Relaxed structures: I-42m Cu2ZnSiTe4(001) on R-3m CuGaO2(01-12)

1 cell of Cu2ZnSiTe4(001) on 2 of CuGaO2(01-12), with [100] along [2-1-10]; the film is strained by +0.4% and −0.5% in the plane and +0.1% along its normal. The learned potential PET-MAD placed the film on the substrate, for up to three pairs of terminations. DFT then relaxed up to 6 Å on each side of the interface, with the rest of the substrate held and the rest of the film rigid, and the same atoms of each slab alone.

The interface (26 Cu, 18 Ga, 36 O, 4 Si, 16 Te and 4 Zn atoms), relaxed in r2SCAN+rVV10:
104
Lattice="5.92 0 0 0 5.9763 0 0 0 57.6" pbc="T T F"
O 2.959 1.851 6.672
O 5.919 1.851 6.672
Cu 0.001 0.082 7.241
Cu 2.961 0.082 7.241
Ga 1.479 2.864 7.258
Ga 4.439 2.864 7.258
O 0.001 4.229 7.626
O 2.961 4.229 7.626
O 1.481 2.615 9.176
O 4.441 2.615 9.176
Ga 0 3.848 9.61
Ga 2.96 3.848 9.61
Cu 1.483 0.838 9.676
Cu 4.442 0.838 9.676
O 1.481 5.037 10.149
O 4.441 5.037 10.149
O 0 3.352 11.548
O 2.96 3.352 11.548
Cu 0 1.578 12.078
Cu 2.96 1.578 12.078
Ga 1.48 4.566 12.078
Ga 4.44 4.566 12.078
O 0 5.78 12.607
O 2.96 5.78 12.607
O 1.48 4.085 14.005
O 4.44 4.085 14.005
Cu 1.48 2.311 14.534
Cu 4.44 2.311 14.534
Ga 0 5.299 14.534
Ga 2.96 5.299 14.534
O 1.48 0.537 15.063
O 4.44 0.537 15.063
O 0 4.818 16.461
O 2.96 4.818 16.461
Ga 1.48 0.056 16.991
Ga 4.44 0.056 16.991
Cu 0 3.044 16.991
Cu 2.96 3.044 16.991
O 0 1.27 17.52
O 2.96 1.27 17.52
O 1.48 5.551 18.918
O 4.44 5.551 18.918
Ga 0 0.789 19.447
Ga 2.96 0.789 19.447
Cu 1.48 3.777 19.447
Cu 4.44 3.777 19.447
O 1.48 2.003 19.976
O 4.44 2.003 19.976
O 0 0.308 21.374
O 2.96 0.308 21.374
Ga 1.48 1.522 21.903
Ga 4.44 1.522 21.903
Cu 0 4.51 21.903
Cu 2.96 4.51 21.903
O 0.003 2.73 22.422
O 2.958 2.732 22.424
O 1.483 1.048 23.835
O 4.437 1.055 23.833
Cu 1.481 5.25 24.34
Cu 4.44 5.255 24.312
Ga 0.006 2.247 24.357
Ga 2.955 2.262 24.358
O 1.474 3.471 24.844
O 4.446 3.475 24.805
O 5.915 1.824 26.337
O 2.968 1.861 26.344
Cu 2.97 0.046 26.705
Ga 4.457 3.16 26.712
Cu 5.906 0.011 26.771
Ga 1.464 3.136 26.783
O 2.974 4.245 27.218
O 5.904 4.218 27.296
Cu 2.962 4.825 29.201
Te 4.52 0.587 29.834
Te 1.393 3.074 29.948
Zn 5.894 4.853 31.38
Si 2.986 1.811 31.473
Te 1.534 0.349 32.98
Te 4.409 3.297 32.981
Cu 0.011 1.822 34.406
Cu 2.969 4.812 34.398
Te 4.502 0.277 35.829
Te 1.451 3.357 35.83
Zn 2.973 1.813 37.37
Si 0.014 4.803 37.365
Te 1.444 0.276 38.905
Te 4.49 3.364 38.901
Cu 0.009 1.823 40.328
Cu 2.971 4.811 40.337
Te 4.411 0.368 41.76
Te 1.542 3.265 41.759
Si 2.974 1.815 43.296
Zn 0.013 4.802 43.301
Te 1.53 0.376 44.832
Te 4.404 3.264 44.836
Cu 0.011 1.822 46.267
Cu 2.969 4.812 46.259
Te 4.499 0.3 47.692
Te 1.445 3.342 47.692
Si 0.013 4.81 49.219
Zn 2.97 1.82 49.301
Te 1.597 0.051 50.802
Te 4.331 3.605 50.796
Cu 5.913 1.82 50.925

The strained slab of I-42m Cu2ZnSiTe4(001) alone (8 Cu, 4 Si, 16 Te and 4 Zn atoms), relaxed in r2SCAN+rVV10:
32
Lattice="5.92 0 0 0 5.9763 0 0 0 34.56" pbc="T T F"
Cu 2.968 4.806 6.651
Te 4.567 0.594 6.805
Te 1.383 3.03 6.806
Zn 0.012 4.798 8.323
Si 2.975 1.811 8.4
Te 1.539 0.344 9.926
Te 4.405 3.279 9.927
Cu 2.971 4.801 11.342
Cu 0.013 1.812 11.351
Te 4.505 0.267 12.773
Te 1.453 3.346 12.775
Zn 2.976 1.803 14.315
Si 0.017 4.793 14.31
Te 1.447 0.265 15.85
Te 4.492 3.354 15.846
Cu 0.011 1.813 17.273
Cu 2.973 4.8 17.282
Te 4.413 0.358 18.705
Te 1.545 3.255 18.704
Si 2.976 1.804 20.241
Zn 0.016 4.791 20.245
Te 1.532 0.366 21.776
Te 4.407 3.253 21.781
Cu 0.013 1.812 23.212
Cu 2.971 4.801 23.204
Te 4.501 0.289 24.637
Te 1.447 3.331 24.637
Zn 2.973 1.809 26.245
Si 0.015 4.799 26.164
Te 1.599 0.04 27.747
Te 4.333 3.595 27.741
Cu 5.915 1.81 27.87
